Relaxed surfaces of CeB2C2 (P4/mbm)

Miller indices refer to the conventional cell with roughly a = 5.4 Å, c = 3.7 Å. A slab's termination, or an adsorbate's site, needn't be the most stable one. Unless it was free, the lattice is the bulk crystal's, which may come from another functional.

A (111) slab (16 B, 16 C and 8 Ce atoms, net moment 1.4 μB), relaxed in PBEsol:
40
Lattice="6.4914 0 0 2.0798 6.1492 0 0 0 25.202" pbc="T T F"
C 6.674 2.46 8.245
B 4.734 5.725 8.511
Ce 0.123 0.154 8.654
C 2.628 1.113 8.694
B 1.68 2.301 8.737
Ce 4.471 3.142 8.654
B 7.004 3.929 8.737
C 6.182 5.208 8.694
B 4 0.541 9.294
C 1.889 3.684 9.514
C 4.832 1.138 10.446
B 2.806 4.342 10.532
B 6.174 0.838 11.274
Ce 2.342 1.672 11.304
B 4.977 2.505 11.274
C 4.11 3.761 11.256
Ce 6.62 4.758 11.304
C 2.674 5.763 11.256
B 3.98 5.184 11.992
C 6.295 2.188 12.129
C 4.86 5.815 13.073
B 7.175 2.819 13.21
Ce 0.241 0.182 13.898
B 2.901 1.016 13.928
C 1.99 2.239 13.946
Ce 4.535 3.245 13.898
C 7.045 4.242 13.946
B 6.178 5.498 13.928
B 1.857 3.661 14.67
C 4.243 0.715 14.756
C 2.775 4.319 15.688
B 5.075 1.313 15.908
C 6.447 0.741 16.508
Ce 2.46 1.7 16.548
C 4.973 2.795 16.508
B 4.151 4.074 16.465
Ce 6.684 4.861 16.548
B 2.984 5.702 16.465
B 6.421 2.278 16.691
C 4.481 5.543 16.957

A (201) slab (20 B, 20 C and 10 Ce atoms, net moment 5.5 μB), relaxed in PBEsol:
50
Lattice="5.3514 0 0 0 9.0907 0 0 0 25.2184" pbc="T T F"
C 1.833 0.941 7.971
B 3.256 0.922 7.983
C 0.842 5.487 7.971
B 4.771 5.468 7.983
Ce 0.112 2.934 8.304
Ce 2.564 7.479 8.304
C 4.468 0.479 8.684
C 3.559 5.024 8.684
B 0.693 0.353 8.766
B 1.982 4.899 8.766
B 3.416 4.028 9.945
B 4.611 8.574 9.945
C 1.825 3.947 10.064
C 0.85 8.492 10.064
Ce 2.667 1.369 10.49
Ce 0.008 5.914 10.49
C 4.502 3.328 10.762
C 3.525 7.873 10.762
B 0.744 3.264 10.905
B 1.932 7.81 10.905
B 4.631 2.422 12.086
B 3.396 6.968 12.086
C 0.874 2.334 12.213
C 1.802 6.88 12.213
Ce 2.676 4.365 12.609
Ce 0 8.911 12.609
C 3.549 1.851 13.006
C 4.478 6.396 13.006
B 1.955 1.763 13.132
B 0.721 6.309 13.132
B 3.419 0.921 14.313
B 4.608 5.467 14.313
C 1.826 0.858 14.456
C 0.85 5.403 14.456
Ce 5.343 2.817 14.729
Ce 2.684 7.362 14.729
C 4.501 0.239 15.154
C 3.526 4.784 15.154
B 0.74 0.157 15.274
B 1.935 4.703 15.274
C 1.792 3.707 16.535
B 3.369 3.832 16.452
C 0.883 8.252 16.535
B 4.658 8.377 16.452
Ce 2.787 1.252 16.914
Ce 5.24 5.797 16.914
C 4.509 3.244 17.247
B 0.58 3.263 17.236
B 2.095 7.809 17.236
C 3.518 7.789 17.247

A (001) slab (24 B, 24 C and 12 Ce atoms, net moment 8.9 μB), relaxed in PBEsol:
60
Lattice="5.3514 0 0 0 10.7028 0 0 0 26.6031" pbc="T T F"
Ce 5.319 0.041 7.981
Ce 2.643 7.987 7.981
B 1.961 0.753 9.583
C 3.565 0.861 9.629
B 0.734 3.424 9.619
B 3.409 4.603 9.619
C 0.889 7.166 9.629
B 4.637 7.274 9.583
B 0.717 8.749 9.648
C 4.465 8.883 9.603
C 1.789 9.847 9.603
B 3.392 9.981 9.648
C 0.855 1.799 9.666
B 4.621 1.969 9.68
C 4.496 3.555 9.732
C 1.821 4.472 9.732
B 1.945 6.058 9.68
C 3.531 6.228 9.666
Ce 2.684 2.661 11.402
Ce 0.008 5.366 11.402
Ce 2.678 8.044 11.491
Ce 0.002 10.686 11.491
B 1.951 0.728 13.314
C 3.549 0.869 13.317
C 0.873 1.806 13.286
B 4.627 1.948 13.289
B 0.732 3.404 13.257
C 4.486 3.545 13.26
C 1.81 4.482 13.26
B 3.408 4.624 13.257
B 1.951 6.079 13.289
C 3.549 6.221 13.286
C 0.873 7.158 13.317
B 4.627 7.299 13.314
B 0.732 8.755 13.347
C 4.486 8.896 13.343
C 1.81 9.834 13.343
B 3.408 9.975 13.347
Ce 2.678 2.692 15.112
Ce 0.002 5.335 15.112
Ce 0.008 0.014 15.201
Ce 2.684 8.013 15.201
B 1.945 0.707 16.923
C 3.531 0.877 16.937
C 0.855 7.15 16.937
B 4.621 7.321 16.923
C 4.496 8.907 16.871
C 1.821 9.823 16.871
C 0.889 1.814 16.974
B 4.637 1.922 17.02
B 0.717 3.398 16.956
C 4.465 3.532 17.001
C 1.789 4.496 17.001
B 3.392 4.629 16.956
B 1.961 6.105 17.02
C 3.565 6.213 16.974
B 0.734 8.775 16.984
B 3.409 9.955 16.984
Ce 2.643 2.635 18.622
Ce 5.319 5.392 18.622

A (001) slab (12 B, 12 C and 6 Ce atoms, net moment 4.6 μB), relaxed in PBEsol with the first 10 atoms held:
30
Lattice="5.3514 0 0 0 5.3514 0 0 0 24.7659" pbc="T T F"
B 1.948 0.728 11.464
C 3.545 0.87 11.464
C 0.87 1.806 11.464
B 4.624 1.948 11.464
B 0.728 3.403 11.464
C 4.482 3.545 11.464
C 1.806 4.482 11.464
B 3.403 4.624 11.464
Ce 0 0 13.302
Ce 2.676 2.676 13.302
B 1.944 0.732 7.857
B 4.619 1.944 7.857
B 0.732 3.408 7.857
B 3.408 4.619 7.857
C 3.534 0.858 7.976
C 0.858 1.817 7.976
C 4.493 3.534 7.976
C 1.817 4.493 7.976
Ce 0 0 9.563
Ce 2.676 2.676 9.563
B 1.952 0.724 15.156
C 3.548 0.872 15.162
C 0.872 1.804 15.162
B 4.627 1.952 15.156
B 0.724 3.4 15.156
C 4.48 3.548 15.162
C 1.804 4.48 15.162
B 3.4 4.627 15.156
Ce 0 0 16.901
Ce 2.676 2.676 16.901

A (112) slab (28 B, 28 C and 14 Ce atoms, net moment 7 μB), relaxed in PBEsol:
70
Lattice="7.568 0 0 0 8.4129 0 0 0 27.1489" pbc="T T F"
Ce 0.005 5.153 7.999
C 5.676 0.351 8.589
C 0.643 7.479 8.68
B 4.673 7.55 8.697
C 3.164 7.558 8.741
B 6.683 7.555 8.732
B 1.891 8.403 8.764
B 1.941 6.569 9.003
C 5.689 6.373 9.13
Ce 3.828 1.545 9.404
Ce 7.515 1.536 9.446
C 1.876 5.225 9.733
B 5.636 4.998 9.782
B 2.917 4.092 10.225
C 6.894 4.104 10.246
B 0.859 4.115 10.282
C 4.428 4.079 10.274
B 5.659 3.192 10.739
C 1.893 3.012 10.813
Ce 0.005 6.608 11.129
Ce 3.781 6.57 11.069
B 1.896 1.619 11.426
C 5.677 1.821 11.406
C 0.665 0.704 11.913
C 3.124 0.698 11.888
B 4.648 0.703 11.911
B 6.706 0.711 11.936
B 1.898 8.193 12.361
C 5.676 8.012 12.456
Ce 0.007 3.216 12.75
Ce 3.78 3.202 12.757
C 1.898 6.82 13.031
B 5.674 6.64 13.123
B 0.87 5.714 13.574
B 2.925 5.714 13.574
C 4.448 5.714 13.574
C 6.908 5.714 13.574
B 5.674 4.788 14.026
C 1.898 4.608 14.118
Ce 0.007 8.212 14.399
Ce 3.78 8.226 14.392
C 5.676 3.416 14.693
B 1.898 3.235 14.788
C 0.665 2.311 15.236
B 4.648 2.313 15.237
B 6.706 2.304 15.213
C 3.124 2.317 15.261
C 5.677 1.194 15.742
B 1.896 1.396 15.723
Ce 0.005 4.82 16.02
Ce 3.781 4.858 16.08
C 1.893 0.003 16.336
B 5.659 8.236 16.409
B 0.859 7.313 16.867
B 2.917 7.336 16.924
C 4.428 7.349 16.875
C 6.894 7.324 16.903
C 1.876 6.203 17.416
B 5.636 6.43 17.367
Ce 3.828 1.47 17.745
Ce 7.515 1.479 17.703
C 5.689 5.055 18.019
B 1.941 4.86 18.145
B 1.891 3.025 18.385
C 3.164 3.87 18.408
B 6.683 3.873 18.417
C 0.643 3.949 18.468
B 4.673 3.878 18.451
C 5.676 2.665 18.56
Ce 0.005 6.275 19.15

A (112) slab (28 B, 28 C and 14 Ce atoms, net moment 7.1 μB), relaxed in PBEsol with the first 26 atoms held:
70
Lattice="7.568 0 0 0 8.4129 0 0 0 26.8597" pbc="T T F"
C 1.892 5.216 11.385
B 5.676 5.035 11.472
B 0.863 4.109 11.922
B 2.921 4.109 11.922
C 4.446 4.109 11.922
C 6.906 4.109 11.922
B 5.676 3.183 12.371
C 1.892 3.003 12.459
Ce 0 6.614 12.748
Ce 3.784 6.614 12.748
C 5.676 1.812 13.037
B 1.892 1.631 13.125
C 0.662 0.705 13.574
C 3.122 0.705 13.574
B 4.647 0.705 13.574
B 6.705 0.705 13.574
B 1.892 8.192 14.024
C 5.676 8.012 14.112
Ce 0 3.21 14.401
Ce 3.784 3.21 14.401
C 1.892 6.82 14.69
B 5.676 6.64 14.778
B 0.863 5.714 15.227
B 2.921 5.714 15.227
C 4.446 5.714 15.227
C 6.906 5.714 15.227
Ce 3.793 0.058 7.923
Ce 7.559 0.058 7.923
C 4.409 2.444 8.624
C 6.943 2.444 8.624
C 1.892 3.732 8.569
B 0.89 2.524 8.665
B 2.894 2.524 8.665
B 5.676 3.33 8.775
B 5.676 1.515 8.917
C 1.892 1.33 9.062
Ce 0.034 4.915 9.415
Ce 3.75 4.915 9.415
B 1.892 0.008 9.843
C 5.676 0.217 9.771
C 0.656 7.491 10.242
C 3.128 7.491 10.242
B 4.653 7.495 10.276
B 6.699 7.495 10.276
B 1.892 6.573 10.701
C 5.676 6.403 10.818
Ce 3.797 1.599 11.103
Ce 7.555 1.599 11.103
C 1.892 4.597 15.735
B 5.676 4.789 15.714
Ce 0.001 8.27 16.065
Ce 3.784 8.27 16.065
C 5.676 3.38 16.318
B 1.892 3.213 16.389
C 0.662 2.318 16.86
C 3.122 2.318 16.86
B 4.645 2.279 16.884
B 6.707 2.279 16.884
C 5.676 1.138 17.328
B 1.892 1.406 17.374
Ce 0.056 4.832 17.728
Ce 3.728 4.832 17.728
C 1.892 8.38 17.826
B 5.676 8.227 18.07
B 5.676 6.392 18.323
C 4.416 7.232 18.307
C 6.936 7.232 18.307
B 0.887 7.254 18.338
B 2.897 7.254 18.338
C 1.892 6.048 18.514

A (301) slab (28 B, 28 C and 14 Ce atoms, net moment 6.2 μB), relaxed in PBEsol with the first 25 atoms held:
70
Lattice="5.3514 0 0 0 12.2534 0 0 0 27.1084" pbc="T T F"
B 4.624 3.472 11.802
C 0.87 3.41 11.93
Ce 2.676 5.442 11.949
C 4.482 7.475 11.969
B 0.728 7.413 12.097
B 3.403 11.251 12.604
C 1.806 11.189 12.732
Ce 0 0.968 12.752
C 3.545 3.001 12.772
B 1.948 2.939 12.9
B 4.624 6.777 13.406
C 0.87 6.715 13.534
Ce 2.676 8.748 13.554
C 4.482 10.78 13.574
B 0.728 10.718 13.702
B 3.403 2.303 14.209
C 1.806 2.241 14.337
Ce 0 4.274 14.357
C 3.545 6.306 14.376
B 1.948 6.244 14.504
B 4.624 10.083 15.011
C 0.87 10.021 15.139
C 4.482 1.832 15.179
Ce 2.676 12.053 15.159
B 0.728 1.77 15.307
B 3.308 1.087 7.957
C 1.918 1.042 8.054
C 4.5 0.76 8.699
B 0.688 0.741 8.807
C 0.836 8.997 8.799
B 4.768 8.995 8.81
Ce 2.593 10.978 8.772
C 1.861 4.61 9.626
B 3.285 4.603 9.606
Ce 0.092 6.57 9.568
C 3.556 8.661 9.57
B 1.977 8.554 9.675
B 4.605 0.126 10.156
C 0.848 0.075 10.304
Ce 2.659 2.143 10.259
C 4.486 4.252 10.386
B 0.715 4.129 10.485
B 3.406 7.941 10.997
C 1.814 7.876 11.125
C 3.526 11.915 11.139
Ce 0.013 9.911 11.18
B 1.936 11.871 11.277
B 3.412 5.633 15.827
Ce 5.345 7.571 15.913
C 1.82 5.593 15.977
C 3.541 9.58 15.973
B 1.952 9.515 16.097
B 4.616 1.125 16.61
Ce 2.686 3.074 16.728
C 0.891 1.091 16.778
C 4.497 5.122 16.774
B 0.736 5.046 16.906
B 3.379 8.881 17.425
C 1.801 8.761 17.517
Ce 5.3 10.888 17.512
C 3.537 0.645 17.612
B 2.022 0.626 17.723
B 4.652 4.428 18.218
C 0.882 4.271 18.313
Ce 2.777 6.422 18.332
B 0.59 8.45 18.292
C 4.517 8.434 18.311
Ce 5.151 2.013 19.014
B 2.092 3.975 19.107
C 3.522 3.997 19.125

A (102) slab (24 B, 24 C and 12 Ce atoms, net moment 8.9 μB), relaxed in PBEsol with the first 23 atoms held:
60
Lattice="5.3514 0 0 0 11.316 0 0 0 25.7695" pbc="T T F"
B 1.948 7.539 11.029
C 3.545 7.674 10.983
Ce 0 1.193 11.265
C 1.806 6.028 11.548
B 3.403 6.163 11.502
B 0.728 5.009 11.898
C 4.482 5.143 11.852
Ce 2.676 9.978 12.134
C 0.87 3.498 12.416
B 4.624 3.632 12.37
C 3.545 2.612 12.72
B 1.948 2.478 12.767
Ce 0 7.448 13.003
B 3.403 1.101 13.239
C 1.806 0.967 13.285
C 4.482 0.082 13.589
B 0.728 11.263 13.635
Ce 2.676 4.917 13.872
B 4.624 9.887 14.108
C 0.87 9.752 14.154
B 1.948 8.732 14.504
C 3.545 8.867 14.458
Ce 0 2.386 14.741
Ce 5.316 0.087 7.918
B 3.238 4.688 8.097
C 1.838 4.902 8.279
B 0.718 3.861 8.442
C 4.489 4.052 8.525
Ce 2.661 8.774 8.746
C 0.843 2.32 8.924
B 4.618 2.477 8.917
B 1.954 1.306 9.2
C 3.553 1.416 9.195
Ce 0.056 6.192 9.54
C 1.79 11.096 9.741
B 3.389 11.234 9.735
B 0.719 10.075 10.139
C 4.467 10.194 10.071
Ce 2.667 3.667 10.417
B 4.629 8.678 10.593
C 0.874 8.562 10.651
C 1.799 7.224 15.044
B 3.397 7.348 14.976
B 0.715 6.193 15.387
C 4.465 6.32 15.369
Ce 2.687 11.214 15.585
C 0.887 4.689 15.901
B 4.635 4.797 15.9
B 1.935 3.619 16.213
C 3.529 3.783 16.173
Ce 5.294 8.698 16.464
C 1.821 2.093 16.652
B 3.409 2.256 16.728
C 4.501 1.217 16.956
B 0.727 1.127 17.07
Ce 2.656 6.007 17.189
C 0.855 10.848 17.457
B 4.629 11.045 17.511
C 3.504 10.003 17.715
B 2.11 10.229 17.904

A (102) slab (24 B, 24 C and 12 Ce atoms, net moment 8.7 μB), relaxed in PBEsol with the first 25 atoms held:
60
Lattice="5.3514 0 0 0 11.316 0 0 0 26.6384" pbc="T T F"
Ce 2.676 9.978 11.265
C 0.87 3.498 11.548
B 4.624 3.632 11.502
B 1.948 2.478 11.898
C 3.545 2.612 11.852
Ce 0 7.448 12.134
C 1.806 0.967 12.416
B 3.403 1.101 12.37
C 4.482 0.082 12.72
B 0.728 11.263 12.767
Ce 2.676 4.917 13.003
B 4.624 9.887 13.239
C 0.87 9.752 13.285
B 1.948 8.732 13.635
C 3.545 8.867 13.589
Ce 0 2.386 13.872
B 3.403 7.356 14.108
C 1.806 7.222 14.154
B 0.728 6.202 14.504
C 4.482 6.336 14.458
Ce 2.676 11.171 14.741
C 0.87 4.691 15.023
B 4.624 4.825 14.977
C 3.545 3.805 15.327
B 1.948 3.671 15.373
Ce 2.686 9.048 7.957
Ce 5.339 6.308 8.733
C 1.825 11.095 9.018
B 3.292 0.023 9.095
B 0.684 10.132 9.276
C 4.425 10.297 9.303
Ce 2.708 3.617 9.601
C 0.846 8.582 9.784
B 4.611 8.744 9.777
C 3.536 7.673 10.032
B 1.934 7.545 10.098
Ce 0.06 1.123 10.376
C 1.798 6.006 10.587
B 3.386 6.142 10.553
B 0.727 4.995 11
C 4.471 5.137 10.954
Ce 0.011 8.668 15.655
C 1.793 2.162 15.861
B 3.392 2.274 15.857
C 4.497 1.258 16.14
B 0.741 1.111 16.198
Ce 2.702 6.143 16.443
C 0.866 10.887 16.595
B 4.623 11.052 16.687
C 3.543 9.994 16.904
B 1.952 9.904 17.04
Ce 5.294 3.564 17.359
C 1.844 8.352 17.459
B 3.43 8.512 17.515
C 4.529 7.463 17.76
B 0.751 7.379 17.907
C 0.881 5.784 18.306
B 4.66 5.993 18.351
C 3.532 4.974 18.557
B 2.146 5.2 18.764

A (101) slab (16 B, 16 C and 8 Ce atoms, net moment 5.1 μB), relaxed in PBEsol with the first 15 atoms held:
40
Lattice="5.3514 0 0 0 6.4914 0 0 0 27.2844" pbc="T T F"
C 4.482 1.631 11.841
B 0.728 1.514 11.922
Ce 0 4.16 12.334
B 4.624 0.314 12.746
C 0.87 0.197 12.826
B 1.948 5.799 13.436
C 3.545 5.917 13.356
Ce 2.676 1.954 13.848
C 1.806 4.483 14.34
B 3.403 4.6 14.26
C 4.482 3.711 14.87
B 0.728 3.594 14.951
Ce 0 6.239 15.363
B 4.624 2.394 15.775
C 0.87 2.277 15.855
Ce 2.688 4.441 7.922
C 1.837 0.27 8.326
B 3.286 0.454 8.353
B 0.692 5.925 8.84
C 4.446 6.076 8.81
Ce 0.065 1.977 9.326
B 4.626 4.722 9.699
C 0.861 4.594 9.761
C 3.541 3.822 10.29
B 1.941 3.722 10.404
Ce 2.666 6.352 10.857
B 3.404 2.507 11.204
C 1.808 2.403 11.307
C 3.551 1.499 16.403
B 1.942 1.384 16.486
Ce 2.683 4.085 16.835
B 3.402 0.181 17.331
C 1.804 0.076 17.381
C 4.515 5.784 17.883
B 0.736 5.657 17.966
Ce 5.288 1.843 18.396
C 0.866 4.222 18.752
B 4.644 4.445 18.768
C 3.521 3.509 19.198
B 2.131 3.77 19.33

A (102) slab (24 B, 24 C and 12 Ce atoms, net moment 6.5 μB), relaxed in PBEsol:
60
Lattice="5.3514 0 0 0 11.316 0 0 0 25.7018" pbc="T T F"
Ce 5.316 1.326 8.225
C 3.61 7.802 8.186
B 3.404 6.187 8.329
B 2.157 7.457 8.382
C 1.791 5.995 8.479
B 0.693 4.998 8.698
C 4.463 5.189 8.778
Ce 2.738 9.865 8.961
B 4.583 3.664 9.211
C 0.82 3.487 9.253
B 1.935 2.486 9.54
C 3.538 2.604 9.534
Ce 5.332 7.426 9.735
B 3.382 1.101 10.036
C 1.781 0.972 10.059
C 4.47 0.074 10.365
B 0.72 11.249 10.401
Ce 2.667 4.877 10.646
C 0.87 9.751 10.94
B 4.627 9.881 10.905
B 1.942 8.727 11.304
C 3.541 8.876 11.284
Ce 5.343 2.385 11.566
C 1.808 7.219 11.831
B 3.4 7.357 11.789
C 4.48 6.331 12.111
B 0.727 6.196 12.158
Ce 2.67 11.178 12.411
B 4.617 4.826 12.649
C 0.863 4.69 12.693
C 3.539 3.806 13.009
B 1.941 3.67 13.053
Ce 5.345 8.634 13.29
B 3.402 2.3 13.544
C 1.805 2.166 13.59
B 0.725 1.139 13.913
C 4.484 1.277 13.871
Ce 2.667 6.111 14.136
C 0.865 10.936 14.418
B 4.618 11.085 14.398
B 1.951 9.931 14.797
C 3.546 10.061 14.762
Ce 5.343 3.619 15.055
C 1.794 8.422 15.337
B 3.396 8.563 15.301
C 4.457 7.524 15.643
B 0.706 7.395 15.666
Ce 2.657 1.071 15.967
C 0.863 5.892 16.168
B 4.611 6.01 16.162
C 3.496 5.009 16.448
B 1.907 4.832 16.491
Ce 0.063 9.947 16.74
C 1.788 3.307 16.923
B 3.369 3.499 17.004
C 4.467 2.502 17.222
B 4.833 1.039 17.319
B 0.728 2.309 17.373
C 0.934 0.694 17.516
Ce 2.64 7.171 17.477
